Relaxed structures from a DFT study of a free-standing (010) film of 4 cation layers cut from brookite (Pbca) TiO2; indexed on a 9.2 × 5.4 × 5.1 Å cell, bare

They can include metastable forms, forms that only their symmetry keeps from distorting, and reference structures, such as a clean host or a free molecule. Many lattices were held, and may come from another functional. Learned potentials proposed many of the starting structures, and made any amorphous part.

A film (32 O and 16 Ti atoms), relaxed in r2SCAN+rVV10:
48
Lattice="5.1229 0 0 0 9.1668 0 0 0 24.1" pbc="T T F"
O 3.128 0.083 7.001
O 4.558 4.667 7.001
O 0.378 2.1 7.222
O 2.185 6.684 7.222
Ti 1.921 1.223 7.723
Ti 0.643 5.806 7.723
Ti 4.645 3.301 8.272
Ti 3.041 7.885 8.272
O 2.913 2.506 8.546
O 4.773 7.089 8.545
O 1.02 4.488 8.864
O 1.542 9.071 8.863
O 3.54 4.521 9.875
O 4.146 9.104 9.876
O 0.306 2.416 9.982
O 2.257 6.998 9.982
Ti 1.971 3.43 10.25
Ti 0.592 8.013 10.25
Ti 4.471 1.221 11.126
Ti 3.216 5.804 11.126
O 2.813 2.142 11.331
O 4.874 6.726 11.332
O 0.935 0.093 11.517
O 1.629 4.676 11.517
O 3.497 0.093 12.583
O 4.191 4.676 12.582
O 0.251 2.142 12.769
O 2.312 6.726 12.768
Ti 1.909 1.221 12.974
Ti 0.654 5.804 12.974
Ti 4.533 3.43 13.85
Ti 3.154 8.013 13.85
O 2.868 2.416 14.118
O 4.819 6.999 14.118
O 0.978 4.521 14.225
O 1.584 9.104 14.224
O 3.582 4.489 15.236
O 4.104 9.072 15.236
O 0.351 2.506 15.554
O 2.212 7.09 15.555
Ti 2.083 3.302 15.828
Ti 0.48 7.885 15.828
Ti 4.482 1.223 16.376
Ti 3.205 5.807 16.377
O 2.939 2.101 16.878
O 4.747 6.684 16.878
O 0.566 0.084 17.099
O 1.997 4.667 17.099
